Relaxed structures: amorphous SiO2/HfO2 with an oxide layer of 50% Be and 50% Sr

Each slab has the added oxide between SiO2 below and HfO2 above. Learned potentials melted, quenched and relaxed it. DFT then relaxed only its middle, for up to 12 steps.

A slab (Be4Hf24O104Si24Sr4), relaxed in r2SCAN:
160
Lattice="10.5 0 0 0 10.5 0 0 0 28" pbc="T T F"
O 7.79 6.24 5.074
O 4.939 6.402 5.126
O 10.41 6.859 5.064
O 6.233 4.165 5.299
O 9.533 4.225 5.404
O 2.525 7.428 5.449
O 0.733 9.463 5.435
O 2.498 0.951 5.614
Si 6.339 5.727 5.629
O 10.414 1.648 5.72
O 7.831 2.153 5.696
Si 9.263 5.832 5.656
Si 0.988 7.881 5.784
O 5.089 1.95 5.858
Si 1.001 0.464 6.062
Si 9.294 2.764 6.13
Si 6.422 2.822 6.167
Si 3.802 6.824 6.241
Si 3.625 1.691 6.525
O 2.949 3.075 7.012
O 6.349 5.993 7.236
O 4.55 7.909 7.206
O 3.467 5.588 7.274
O 9.305 6.053 7.281
O 0.857 7.606 7.387
O 1.061 4.887 7.623
O 0.977 0.293 7.668
O 7.126 8.416 7.711
O 3.947 0.714 7.759
O 9.174 3.035 7.753
O 6.599 3.22 7.753
Si 2.572 4.368 7.886
Si 5.906 7.375 7.941
Si 0.24 6.236 8.017
O 9.079 9.995 8.399
O 6.504 0.295 8.504
Si 7.905 3.385 8.731
Si 7.565 9.588 8.73
Si 4.969 0.511 8.983
Si 0.053 10.464 8.986
O 5.579 7.083 9.489
O 7.847 4.79 9.605
O 0.157 6.471 9.558
O 4.45 9.647 9.672
O 10.4 1.346 9.797
O 7.98 2.305 9.913
O 4.891 1.72 10.047
O 0.665 9.373 10
O 7.372 8.857 10.191
Si 9.158 1.595 10.831
Si 6.339 7.741 10.752
Si 0.346 6.178 11.125
O 1.457 5.032 11.243
Si 7.939 5.22 11.178
Si 4.032 9.332 11.204
O 2.709 8.485 11.306
O 2.855 2.699 11.351
O 8.54 0.339 11.522
Si 4.225 1.846 11.549
O 7.055 6.537 11.537
Si 1.155 9.016 11.546
O 9.43 5.614 11.616
O 5.339 8.512 11.793
O 9.727 2.699 11.903
O 0.479 7.555 11.941
O 3.943 0.25 11.98
Si 2.596 4.176 12.078
O 3.943 4.992 12.124
O 7.586 4.152 12.352
O 5.21 2.288 12.7
O 1.034 10.106 12.662
Sr 6.678 0.273 12.872
Si 8.835 3.339 13.107
O 1.946 3.759 13.519
O 8.13 2.16 13.945
O 9.829 4.216 14.02
Sr 5.269 4.373 13.989
Be 0.827 4.54 14.21
Sr 1.289 1.286 14.329
Sr 8.825 6.548 14.749
O 7.242 4.821 15.219
O 3.996 6.276 15.198
O 7.173 10.292 15.174
O 1.089 5.558 15.311
O 6.679 7.559 15.413
O 9.999 0.383 15.728
Be 5.189 7.108 15.703
Hf 8.216 1.343 15.781
Be 2.617 5.872 15.751
O 6.359 2.478 16.639
O 1.498 2.867 16.615
O 2.131 0.279 16.736
O 9.094 8.351 16.837
Hf 6.997 9.082 16.789
O 9.066 2.984 16.918
O 9.144 5.568 16.938
O 1.952 8.277 17.028
Hf 7.303 4.369 17.089
Hf 0.432 4.521 17.147
O 5.026 7.988 17.053
Hf 0.309 9.632 17.197
O 2.497 5.331 17.261
O 5.344 5.077 17.396
O 5.534 10.496 17.37
Hf 3.676 9.64 17.511
O 8.134 0.438 17.706
Be 3.873 4.748 18.046
Hf 1.985 1.867 18.274
Hf 5.473 1.847 18.368
O 0.303 0.659 18.538
Hf 9.075 7.027 18.47
Hf 9.139 1.883 18.63
O 3.835 3.216 18.634
Hf 2.117 6.96 18.604
O 3.656 0.744 18.741
O 7.396 5.795 18.701
O 0.37 5.923 18.67
Hf 5.59 6.744 18.651
O 7.199 8.319 18.805
O 0.327 3.225 18.94
O 7.25 2.936 18.997
O 0.181 8.465 18.969
O 3.617 8.482 19.089
O 3.814 5.904 19.174
O 2.012 2.028 20.641
O 5.51 2.027 20.64
O 9.011 2.027 20.642
O 2.009 7.277 20.642
O 5.511 7.277 20.644
O 9.011 7.277 20.644
O 2.015 4.553 20.834
O 5.511 4.552 20.837
O 9.012 4.551 20.84
O 2.012 9.803 20.837
O 5.514 9.802 20.836
O 9.011 9.801 20.841
Hf 0.263 3.439 21.125
Hf 3.762 3.438 21.125
Hf 7.26 3.439 21.125
Hf 0.262 8.688 21.128
Hf 3.762 8.689 21.126
Hf 7.261 8.688 21.13
Hf 2.013 0.775 22.224
Hf 5.513 0.773 22.224
Hf 9.012 0.773 22.226
Hf 2.013 6.022 22.224
Hf 5.511 6.023 22.226
Hf 9.013 6.023 22.226
O 0.263 2.065 22.595
O 3.762 2.066 22.597
O 7.258 2.065 22.596
O 0.265 4.873 22.65
O 0.262 7.313 22.599
O 3.758 7.316 22.596
O 7.261 7.316 22.601
O 3.763 4.875 22.653
O 7.26 4.876 22.65
O 0.263 10.126 22.651
O 3.763 10.126 22.65
O 7.261 10.126 22.655

A slab (Be4Hf24O104Si24Sr4), relaxed in r2SCAN:
160
Lattice="10.5 0 0 0 10.5 0 0 0 28" pbc="T T F"
O 7.074 5.351 5.302
O 8.519 3.264 5.373
O 4.987 6.878 5.462
O 9.658 9.838 5.494
O 0.181 1.954 5.642
O 5.812 2.971 5.741
O 0.359 4.674 5.654
O 2.232 6.563 5.732
O 10.15 7.222 5.665
O 7.643 7.976 5.743
O 3.707 4.437 5.777
Si 7.146 3.866 5.971
Si 6.57 6.749 5.953
Si 9.993 3.36 6.065
Si 3.713 6.039 6.125
Si 0.732 6.16 6.234
Si 9.18 8.419 6.17
Si 0.029 0.477 6.293
O 3.584 1.677 6.386
Si 4.358 3.107 6.474
O 1.559 10.446 6.502
Si 2.772 0.63 7.344
O 6.54 6.491 7.541
O 7.267 3.893 7.596
O 9.779 0.637 7.738
O 9.819 3.483 7.676
O 3.912 6.239 7.729
O 9.44 8.628 7.789
O 0.684 6.24 7.864
O 3.672 9.899 7.946
O 4.418 3.445 8.045
O 2.139 1.494 8.572
Si 8.556 4.02 8.55
Si 5.299 6.483 8.553
Si 9.726 9.904 8.814
O 8.817 5.601 8.873
Si 10.362 5.984 9.246
O 5.276 7.946 9.241
Si 4.073 9.083 9.282
Si 4.606 3.869 9.609
O 0.63 10.045 9.602
O 5.486 5.303 9.655
O 8.5 10.038 9.825
Si 1.393 0.949 9.928
O 2.793 8.366 9.855
O 8.585 3.247 9.971
O 0.366 4.645 10.056
O 3.169 4.277 10.243
O 10.35 7.17 10.346
O 4.732 10.164 10.327
O 0.313 2.014 10.454
O 5.393 2.768 10.503
Be 7.772 0.381 10.712
Si 10.057 3.386 10.699
O 2.458 0.774 11.111
Be 2.753 8.028 11.317
Si 3.785 10.489 11.623
O 7.149 1.184 11.721
Si 3.046 4.993 11.723
O 2.749 6.57 11.779
Si 10.015 7.428 11.931
Si 5.838 2.1 11.958
Sr 5.865 6.812 12.027
O 8.438 7.609 12.228
O 9.804 3.698 12.28
O 3.364 9.094 12.307
O 4.492 4.761 12.375
O 0.358 8.761 12.354
O 4.58 1.134 12.48
O 1.863 4.211 12.548
O 0.098 6.189 12.865
Si 0.388 4.609 13.149
O 6.209 3.092 13.166
Be 7.95 8.749 13.2
O 0.372 0.928 13.404
Be 4.965 3.956 13.612
O 6.491 8.711 13.558
Si 10.478 9.885 13.56
O 8.844 9.875 13.655
Sr 8.708 1.89 14.23
O 4.842 6.848 14.19
Sr 2.368 1.998 14.398
Sr 2.448 7.48 14.374
O 0.345 4.133 14.653
Si 5.468 8.221 14.724
O 4.054 3.758 14.775
O 0.699 9.241 14.841
O 4.232 9.258 14.969
O 6.228 8.125 16.189
O 9.191 0.377 16.534
O 9.121 3.042 16.458
O 2.265 5.665 16.491
O 2.298 0.464 16.559
O 5.977 2.996 16.564
O 2.175 3.119 16.552
O 9.253 8.363 16.637
Hf 4.078 4.251 16.704
O 5.824 5.484 16.672
O 9.219 5.557 16.682
O 2.256 8.391 16.684
O 5.809 0.175 16.761
Hf 0.477 4.336 16.811
Hf 0.48 9.492 16.898
Hf 3.902 9.686 16.925
Hf 7.591 9.533 17.027
Hf 7.523 4.256 17.094
Hf 5.791 1.697 18.13
Hf 9.268 1.709 18.117
Hf 2.236 1.783 18.135
Hf 2.308 6.912 18.117
Hf 5.797 6.887 18.12
Hf 9.291 6.958 18.141
O 4.044 2.849 18.205
O 4.192 8.114 18.169
O 0.438 2.894 18.298
O 0.523 8.072 18.386
O 7.477 8.104 18.43
O 0.508 0.345 18.526
O 7.561 2.856 18.53
O 0.577 5.567 18.525
O 4.007 5.596 18.546
O 7.59 0.326 18.609
O 3.97 0.39 18.611
O 7.527 5.583 18.637
O 2.276 1.487 20.261
O 5.781 1.483 20.261
O 9.279 1.486 20.264
O 2.276 6.737 20.262
O 5.781 6.734 20.258
O 9.282 6.735 20.258
O 2.279 4.208 20.457
O 5.779 4.206 20.451
O 9.28 4.207 20.459
O 2.278 9.459 20.46
O 5.78 9.455 20.454
O 9.278 9.458 20.454
Hf 0.527 0.073 20.746
Hf 4.03 0.071 20.743
Hf 7.529 0.073 20.745
Hf 0.53 5.323 20.746
Hf 4.029 5.322 20.742
Hf 7.53 5.321 20.741
Hf 2.279 2.735 21.846
Hf 5.779 2.736 21.844
Hf 2.278 7.986 21.848
Hf 5.78 7.984 21.844
Hf 9.278 7.984 21.844
Hf 9.278 2.735 21.85
O 0.529 1.441 22.221
O 4.029 1.439 22.215
O 7.529 1.44 22.22
O 0.527 6.69 22.221
O 4.031 6.688 22.216
O 7.53 6.69 22.214
O 0.529 3.883 22.274
O 4.03 3.881 22.269
O 7.525 3.883 22.271
O 0.526 9.133 22.272
O 4.03 9.13 22.27
O 7.528 9.132 22.271

A slab (Be4Hf24O104Si24Sr4), relaxed in r2SCAN:
160
Lattice="10.5 0 0 0 10.5 0 0 0 28" pbc="T T F"
O 1.726 0.815 5.18
O 8.563 4.352 5.233
O 8.873 7.211 5.313
O 9.904 9.843 5.301
O 4.494 1.259 5.379
O 7.326 1.817 5.504
O 9.898 2.016 5.538
O 2.766 3.223 5.561
Si 0.227 0.651 5.842
O 5.592 3.574 5.785
O 6.58 5.995 5.842
Si 2.967 1.622 5.872
Si 8.563 2.838 5.919
Si 8.208 5.837 5.889
Si 5.797 2.002 6.046
O 1.761 5.754 6.066
Si 9.53 8.482 6.128
Si 2.728 4.519 6.515
Si 5.654 4.928 6.65
O 0.451 7.987 6.683
O 4.114 5.325 6.776
Si 1.43 6.865 7.217
O 8.553 8.902 7.342
O 0.432 0.506 7.458
O 2.876 1.287 7.466
O 8.455 3.114 7.533
O 8.64 5.703 7.46
O 5.712 1.647 7.617
O 4.391 9.637 7.749
O 2.737 7.598 7.847
O 2.188 3.916 7.93
O 6.353 4.644 8.097
Si 7.969 4.474 8.307
Si 5.346 0.302 8.446
Si 1.719 0.686 8.441
O 0.811 6.047 8.469
Si 3.298 8.853 8.663
Si 8.082 9.222 8.839
O 6.681 10.021 8.76
O 2.006 9.732 9.028
Si 1.759 4.868 9.252
O 9.077 10.412 9.516
O 1.479 1.619 9.68
O 8.036 7.942 9.748
O 4.587 0.668 9.833
O 8.086 4.34 9.889
Sr 5.375 6.258 9.993
O 2.992 5.362 10.125
O 3.967 8.645 10.164
O 0.776 3.992 10.271
O 7.398 1.868 10.566
Si 8.652 0.878 10.757
Si 0.809 2.48 10.835
O 5.581 3.829 10.801
Si 7.114 3.45 10.96
Si 4.417 10.049 11.013
O 9.864 1.873 11.221
Sr 9.736 8.181 11.427
O 5.799 9.625 11.66
O 8.351 10.269 11.92
O 6.354 6.376 11.999
O 3.464 0.25 12.099
O 1.759 2.246 12.165
O 7.663 3.836 12.434
Sr 3.852 3.955 12.424
O 0.982 10.091 12.611
Be 7.466 5.415 12.668
O 8.891 6.183 12.683
Si 6.97 9.899 12.76
Si 2.089 0.723 12.856
Be 6.608 7.156 13.278
O 6.643 0.752 13.55
O 7.168 8.545 13.565
O 0.211 7.686 13.676
Si 9.788 6.394 13.991
O 0.185 5.02 14.183
O 6.759 5.849 14.208
Sr 9.048 2.807 14.251
O 2.213 0.938 14.454
O 2.824 8.702 14.472
O 9.78 0.346 14.621
O 4.814 2.77 14.564
Hf 0.961 9.294 14.602
O 2.586 4.324 14.836
Hf 5.849 1.19 15.296
O 9.009 6.585 15.372
Si 1.161 4.774 15.489
Be 3.66 9.423 15.496
Si 6.794 5.404 15.733
O 5.077 10.004 15.842
O 7.683 1.489 16.043
Be 2.131 1.004 16.096
Hf 4.029 3.732 16.097
O 7.557 4.025 16.06
O 5.201 5.326 16.247
O 0.405 3.652 16.371
O 1.451 6.055 16.431
O 10.268 8.888 16.354
Hf 9.342 0.27 16.478
O 2.603 9.998 16.555
O 0.696 1.009 16.715
O 7.007 6.545 16.883
O 2.817 2.325 16.99
Hf 8.728 7.651 17.013
O 5.426 2.345 17.135
O 7.78 9.467 17.086
Hf 7.406 2.679 17.819
O 9.295 2.038 18.007
Hf 0.717 2.484 18.086
O 4.518 8.167 18.135
O 9.635 6.497 18.249
O 4.226 4.325 18.346
Hf 6.146 9.544 18.324
Hf 5.625 5.982 18.372
Hf 0.984 6.122 18.374
Hf 2.969 9.472 18.399
O 4.486 0.315 18.622
Hf 3.98 2.257 18.736
O 6.934 4.425 18.819
O 7.003 0.895 18.872
O 1.536 4.234 18.884
O 1.862 7.834 18.893
O 2.084 1.02 18.966
O 6.964 7.769 18.951
O 0.438 2.562 20.529
O 5.688 2.562 20.535
O 0.436 6.063 20.53
O 5.685 6.064 20.535
O 0.435 9.562 20.53
O 5.684 9.563 20.536
O 2.966 2.563 20.729
O 8.215 2.563 20.732
O 2.964 6.062 20.729
O 8.213 6.066 20.733
O 2.963 9.563 20.73
O 8.212 9.564 20.733
Hf 1.852 0.813 21.013
Hf 7.102 0.814 21.021
Hf 1.853 4.311 21.014
Hf 7.103 4.314 21.019
Hf 1.851 7.812 21.014
Hf 7.1 7.814 21.022
Hf 4.438 2.562 22.119
Hf 9.69 2.563 22.117
Hf 4.436 6.061 22.119
Hf 9.689 6.063 22.117
Hf 4.435 9.562 22.12
Hf 9.689 9.562 22.117
O 0.484 0.814 22.485
O 3.291 0.814 22.542
O 5.732 0.812 22.492
O 8.543 0.814 22.545
O 0.484 4.311 22.485
O 3.292 4.313 22.543
O 5.733 4.312 22.489
O 8.545 4.315 22.544
O 0.484 7.813 22.488
O 3.291 7.813 22.541
O 5.732 7.813 22.494
O 8.544 7.815 22.546

A slab (Be4Hf24O104Si24Sr4), relaxed in r2SCAN:
160
Lattice="10.5 0 0 0 10.5 0 0 0 28" pbc="T T F"
O 9.453 1.031 5.09
O 2.692 1.472 5.102
O 0.976 9.902 5.082
O 3.265 4.152 5.324
O 4.354 6.725 5.348
O 9.105 8.671 5.288
O 3.424 9.337 5.275
O 8.498 3.562 5.471
Si 9.963 10.041 5.601
O 0.69 3.065 5.72
Si 2.359 10.477 5.697
O 5.934 4.643 5.76
O 8.193 6.123 5.815
Si 9.647 2.476 5.885
Si 2.338 2.895 5.852
Si 4.397 5.188 5.963
Si 4.208 8.184 6.095
Si 7.524 4.675 6.2
Si 8.807 7.499 6.421
O 5.645 8.907 6.373
O 9.979 10.101 7.223
O 2.252 0.192 7.329
O 10.143 7.243 7.285
O 9.347 2.107 7.448
O 2.799 2.696 7.409
O 3.351 7.867 7.448
O 3.961 5.355 7.531
O 7.769 8.031 7.528
O 7.481 0.161 7.575
Si 6.704 9.219 7.558
O 7.533 4.379 7.786
Si 9.003 0.622 8.005
Si 2.952 1.328 8.273
Si 3.072 6.487 8.283
O 1.5 6.109 8.417
O 4.458 0.77 8.537
Si 0.037 6.596 8.76
O 5.878 9.164 9.003
O 9.531 5.422 9.117
Si 8.065 4.686 9.305
O 9.208 0.642 9.577
O 2.265 1.683 9.662
Si 5.077 10.403 9.751
O 8.37 3.204 9.936
O 3.285 6.862 9.895
O 7.074 5.578 10.105
O 0.522 7.372 10.158
O 6.102 0.753 10.645
Si 9.117 1.952 10.55
O 3.973 9.79 10.767
Si 1.96 7.052 10.939
Sr 5.857 7.302 10.903
O 0.101 2.337 11.012
Si 1.643 1.924 11.123
O 8.315 1.291 11.803
O 1.802 0.495 11.852
O 1.927 5.748 11.904
O 2.157 8.358 11.893
Si 6.947 0.332 11.978
O 2.403 3.077 11.982
Si 2.924 9.808 12.05
O 7.043 9.246 12.168
O 4.639 7.037 12.812
O 7.246 3.541 12.91
Si 1.958 4.419 12.867
Be 7.718 2.12 13.219
O 0.382 4.143 13.195
O 6.634 0.915 13.441
O 3.422 10.01 13.536
Be 7.058 9.294 13.812
O 9.152 2.128 14.122
O 2.902 4.427 14.172
Si 5.328 6.961 14.233
Si 7.207 4.302 14.298
O 6.557 5.803 14.306
Si 10.009 3.557 14.424
O 8.449 9.539 14.515
Sr 2.232 8.034 14.604
O 6.157 8.326 14.633
O 8.81 4.631 14.711
Sr 2.68 1.549 14.802
O 4.176 6.552 15.32
Hf 9.351 0.511 15.377
O 6.622 3.305 15.421
Be 3.689 5.066 15.419
O 0.468 6.704 15.45
Sr 8.536 7.184 15.355
O 0.713 10.298 15.433
O 0.589 3.011 15.488
O 4.268 4.28 16.672
O 7.848 0.707 16.858
O 2.273 1.324 17.21
O 5.16 1.329 17.203
O 9.903 4.782 17.242
O 2.124 8.315 17.198
O 9.932 8.493 17.176
O 10.189 1.302 17.266
Hf 5.934 3.303 17.284
O 1.931 4.887 17.271
Hf 0.682 6.532 17.35
O 7.043 8.138 17.385
Hf 6.279 10.037 17.43
O 6.924 5.168 17.483
Hf 0.72 3.17 17.577
Hf 0.849 10.032 17.582
Be 6.29 6.553 18.106
O 4.68 6.609 18.449
O 4.587 9.786 18.498
Hf 3.42 4.819 18.627
Hf 3.599 1.33 18.681
Hf 8.553 4.846 18.735
Hf 8.756 1.316 18.759
Hf 3.383 8.175 18.786
Hf 8.659 8.316 18.776
O 7.313 2.954 18.929
O 4.593 3.164 18.939
O 9.754 6.612 18.888
O 9.814 3.066 19.05
O 9.856 10.079 19.079
O 2.092 3.071 19.155
O 2.116 6.558 19.207
O 2.144 10.07 19.203
O 7.251 10.171 19.164
O 7.298 6.635 19.331
O 3.229 1.328 20.862
O 8.48 1.327 20.864
O 3.229 4.821 20.86
O 8.478 4.824 20.865
O 3.227 8.326 20.858
O 8.477 8.325 20.863
O 0.701 1.33 21.059
O 5.951 1.322 21.052
O 0.699 4.825 21.056
O 5.95 4.819 21.057
O 0.7 8.326 21.058
O 5.949 8.321 21.055
Hf 1.819 3.078 21.346
Hf 7.069 3.072 21.345
Hf 1.814 6.575 21.342
Hf 7.065 6.571 21.346
Hf 1.815 10.078 21.344
Hf 7.066 10.073 21.345
Hf 4.483 1.321 22.446
Hf 9.732 1.327 22.449
Hf 4.48 4.819 22.446
Hf 9.731 4.824 22.449
Hf 4.478 8.32 22.443
Hf 9.728 8.324 22.448
O 3.188 3.076 22.822
O 8.437 3.075 22.822
O 3.184 6.576 22.813
O 8.433 6.578 22.82
O 3.185 10.072 22.817
O 8.435 10.075 22.82
O 0.38 3.078 22.875
O 5.63 3.068 22.871
O 0.376 6.574 22.871
O 5.625 6.569 22.87
O 0.376 10.077 22.87
O 5.627 10.071 22.867

A slab (Be4Hf24O104Si24Sr4), relaxed in r2SCAN:
160
Lattice="10.5 0 0 0 10.5 0 0 0 29" pbc="T T F"
O 9.097 1.572 5.481
O 8.231 4.339 5.569
O 7.171 6.848 5.571
O 8.261 9.441 5.626
O 0.413 10.182 5.87
Si 9.341 0.075 6.132
O 5.529 4.785 6.241
O 3.192 10.084 6.221
Si 8.939 3.014 6.272
Si 7.1 5.345 6.251
Si 7.196 8.347 6.258
O 5.653 8.899 6.276
O 5.599 0.946 6.455
O 2.897 3.779 6.694
O 10.487 3.394 6.783
Si 4.717 10.113 6.841
Si 1.708 10.411 6.853
O 1.726 1.472 7.292
O 7.702 2.66 7.296
Si 4.393 4.19 7.299
Si 1.526 3.075 7.357
Si 6.295 1.896 7.593
O 9.164 0.213 7.749
O 7.541 5.536 7.811
O 7.702 8.119 7.788
O 5.116 2.912 7.995
O 1.435 9.415 8.11
O 4.138 5.215 8.532
O 4.487 10.1 8.45
O 6.744 0.899 8.784
Si 7.386 6.855 8.754
O 1.603 3.578 8.89
Si 8.28 0.438 9.07
O 5.848 6.997 9.253
Si 1.35 9.195 9.698
Si 4.827 5.889 9.83
O 8.513 6.8 9.885
O 0.529 7.831 9.931
O 9.044 1.515 9.991
Si 4.138 10.225 10.019
O 8.005 9.663 10.069
O 0.036 5.2 10.205
Si 1.053 3.956 10.35
O 2.872 9.161 10.343
O 0.664 0.004 10.352
O 3.79 1.143 10.569
Si 9.989 6.713 10.559
O 5.705 4.905 10.783
O 3.719 6.536 10.841
Si 10.297 1.207 10.977
O 5.404 9.621 10.952
O 0.506 2.635 11.107
O 2.296 4.371 11.281
Si 6.996 9.551 11.336
Si 2.976 5.619 12.012
O 9.93 6.92 12.122
O 7.339 8.239 12.163
O 7.273 0.31 12.377
O 9.873 0.655 12.439
Sr 5.105 1.714 12.399
Si 5.741 4.876 12.433
O 1.981 6.587 12.809
O 6.436 3.563 12.93
O 4.177 5 12.91
Be 0.432 6.219 12.994
Sr 3.261 8.769 12.98
O 6.511 6.083 13.181
Si 8.579 0.587 13.396
Si 6.868 7.612 13.602
O -0.001 5.026 13.836
O 4.254 0.175 14.043
O 5.55 8.444 14.059
O 8.3 1.946 14.19
Sr 8.083 4.414 14.595
O 8.617 10.038 14.639
O 8.007 7.455 14.71
Be 5.371 9.864 14.709
O 2.278 4.568 15.139
Si 0.65 4.843 15.301
Be 8.725 8.616 15.392
O 1.261 10.245 15.603
Sr 3.015 1.32 15.779
O 10.409 3.555 15.985
O 6.107 10.44 15.955
Hf 7.74 1.216 16.058
O 0.387 6.199 16.129
O 6.913 2.957 16.227
O 4.184 3.369 16.513
Si 3.18 4.631 16.498
O 9.482 8.6 16.738
O 3.981 5.951 16.93
Hf 0.332 10.127 17.202
O 9.389 1.205 17.301
O 1.963 4.407 17.64
O 6.566 8.179 17.59
O 1.451 1.465 17.826
O 6.507 4.952 17.892
Hf 10.301 6.976 17.897
O 1.247 8.437 17.949
O 6.899 1.221 17.988
Hf 5.684 2.982 17.971
Hf 0.089 3.124 17.99
Hf 5.735 9.918 18.046
O 4.283 1.026 18.11
O 9.636 4.994 18.197
Hf 5.43 6.728 18.245
O 4.172 8.698 18.333
O 4.002 3.344 19.272
Hf 2.762 1.526 19.356
O 9.192 2.847 19.391
Hf 7.946 4.969 19.392
O 8.932 7.113 19.354
Hf 2.59 8.24 19.409
Hf 8.246 1.061 19.492
Hf 2.737 4.887 19.475
O 9.243 9.862 19.536
O 3.87 6.52 19.605
O 1.294 6.539 19.71
O 1.411 3.159 19.834
O 6.692 3.189 19.804
O 1.962 10.168 19.841
O 6.54 6.428 19.925
O 6.545 10.184 19.888
Be 8.643 8.478 20.031
O 2.605 1.362 21.501
O 7.857 1.369 21.508
O 2.607 4.866 21.502
O 7.858 4.86 21.508
O 2.607 8.364 21.506
O 7.856 8.364 21.507
O 0.078 1.363 21.697
O 5.329 1.365 21.697
O 0.08 4.865 21.699
O 5.33 4.863 21.7
O 0.078 8.364 21.7
O 5.33 8.363 21.701
Hf 1.194 3.114 21.983
Hf 6.447 3.114 21.993
Hf 1.195 6.615 21.988
Hf 6.444 6.613 21.99
Hf 1.194 10.114 21.987
Hf 6.444 10.115 21.988
Hf 3.858 1.362 23.086
Hf 9.11 1.363 23.091
Hf 3.857 4.862 23.089
Hf 9.11 4.863 23.092
Hf 3.859 8.362 23.09
Hf 9.109 8.363 23.091
O 2.564 3.115 23.456
O 5.005 3.111 23.515
O 7.815 3.117 23.471
O 10.258 3.113 23.512
O 2.564 6.614 23.463
O 5.005 6.612 23.515
O 7.815 6.615 23.463
O 10.256 6.614 23.514
O 2.564 10.118 23.461
O 5.005 10.113 23.512
O 7.814 10.117 23.461
O 10.256 10.114 23.515

A slab (Be4Hf24O104Si24Sr4), relaxed in r2SCAN:
160
Lattice="10.5 0 0 0 10.5 0 0 0 29" pbc="T T F"
O 8.393 4.509 5.508
O 8.244 7.063 5.498
O 7.973 9.884 5.583
O 0.347 5.81 5.72
O 7.394 2.097 5.851
O 5.726 4.216 5.983
O 3.001 4.612 6.012
Si 9.213 5.822 6.035
O 9.852 1.128 6.187
Si 7.237 3.66 6.287
Si 8.273 8.459 6.34
Si 8.248 0.815 6.359
O 0.649 3.451 6.43
Si 1.443 4.853 6.523
O 4.195 2.248 6.62
Si 4.308 3.884 6.707
O 9.821 8.393 6.777
Si 0.405 1.994 7.067
O 1.873 1.411 7.317
O 1.326 9.439 7.587
Si 3.43 1.327 7.707
O 9.158 5.789 7.662
O 7.431 8.527 7.755
O 3.8 10.243 7.812
O 7.784 0.582 7.913
O 7.485 3.846 7.9
O 1.698 5.361 8.053
Si 0.031 8.687 8.179
O 4.382 4.26 8.311
O 3.086 7.684 8.374
Si 2.68 9.255 8.434
O 10.147 2.132 8.462
Si 8.338 4.94 8.758
Si 7.905 9.722 8.794
Si 1.965 6.646 8.993
O 0.535 7.417 9.05
O 9.495 9.501 9.123
O 3.798 1.893 9.179
Si 4.588 3.268 9.606
O 9.387 4.185 9.77
O 7.553 5.897 9.836
Si 10.13 2.773 9.935
O 2.256 9.543 9.986
O 6.898 9.88 9.996
O 6.018 3.04 10.172
O 2.649 6.198 10.362
O 1.161 2.985 10.474
O 3.646 3.83 10.87
O 9.458 1.872 11.12
O 4.554 9.109 11.083
Si 6.151 9.329 11.314
Si 7.429 6.386 11.409
Si 2.998 9.267 11.383
Si 2.229 3.537 11.516
O 6.701 7.838 11.515
Si 2.695 6.279 11.956
O 8.886 6.631 12.112
O 1.59 4.964 12.198
O 2.449 7.905 12.2
O 2.705 0.04 12.299
O 6.489 5.408 12.308
Sr 6.447 2.794 12.396
O 6.393 10.438 12.444
Si 9.647 1.959 12.763
O 2.481 2.613 12.839
O 3.827 5.853 12.989
O 9.907 3.509 13.142
Be 0.238 4.802 13.145
O 0.415 1.022 13.292
Si 2.071 1.113 13.31
Be 5.425 5.921 13.333
O 8.346 1.297 13.424
Be 7.611 10.395 13.377
Hf 9.434 7.489 13.853
O 7.935 9.03 14.044
O 0.189 5.913 14.148
O 0.476 8.709 14.204
O 5.728 3.78 14.546
O 5.5 6.897 14.53
O 2.43 0.672 14.785
Sr 3.165 8.067 14.788
O 5.017 9.518 14.993
O 8.291 6.849 15.354
Hf 0.633 10.25 15.424
Sr 3.231 4.451 15.471
Hf 6.714 8.075 15.464
O 5.362 1.648 15.936
Si 6.16 3.114 15.94
O 1.107 3.358 15.91
Sr 9.431 4.654 15.872
Si 5.261 0.058 16.171
O 9.42 10.24 16.345
O 7.659 2.997 16.493
O 1.797 9.076 16.634
O 6.678 9.94 16.767
O 5.383 4.054 17.099
O 3.197 6.815 17.122
O 1.022 0.86 17.183
O 6.212 7.088 17.46
O 4.36 10.297 17.519
O 9.992 6.86 17.62
Hf 1.231 2.863 17.789
O 2.746 4.169 17.838
Be 6.136 5.402 17.816
Hf 1.411 7.38 18.029
O 9.956 3.765 18.103
O 7.652 5.126 18.088
Hf 9.68 0.164 18.239
Hf 2.471 10.377 18.296
O 8.059 1.275 18.584
O 2.937 1.8 18.691
Hf 8.231 3.293 18.739
Hf 8.315 7.06 18.657
Hf 4.239 3.382 18.796
Hf 4.448 7.307 18.755
O 8.253 9.14 18.832
Hf 6.481 10.434 18.765
O 0.517 9.239 18.981
O 2.872 8.537 19.081
O 5.618 1.832 19.18
O 5.112 5.386 19.165
O 0.329 1.552 19.371
O 1.518 6.029 19.444
O 5.642 8.765 19.574
O 7.36 6.288 20.322
O 9.639 7.164 20.412
O 9.081 3.18 20.644
O 4.029 3.557 20.836
O 6.66 0.176 20.945
Hf 10.454 9.088 20.91
O 4.046 0.178 20.996
O 9.367 0.28 20.974
O 6.557 3.623 20.955
O 4.096 7.027 20.96
O 1.275 3.65 21.179
Hf 0.605 5.646 21.162
Hf 5.537 1.904 21.331
Hf 0.204 1.848 21.439
Hf 5.643 5.437 21.362
O 1.347 10.491 21.503
O 1.369 7.595 21.709
Hf 5.444 9.117 21.674
Hf 8.218 6.859 22.033
O 6.242 7.386 22.163
Hf 8.129 3.551 22.357
O 9.521 5.283 22.369
Hf 7.997 0.237 22.51
Hf 2.823 3.653 22.481
O 8.957 8.758 22.472
Hf 2.922 0.374 22.642
Hf 3.063 7 22.618
O 6.89 1.99 22.84
O 4.17 1.974 22.872
O 7.091 5.225 22.859
O 4.248 5.266 22.881
O 1.793 5.409 22.923
O 9.366 1.907 22.991
O 1.692 1.983 23.044
O 3.624 8.955 23.067
O 6.38 9.794 23.249
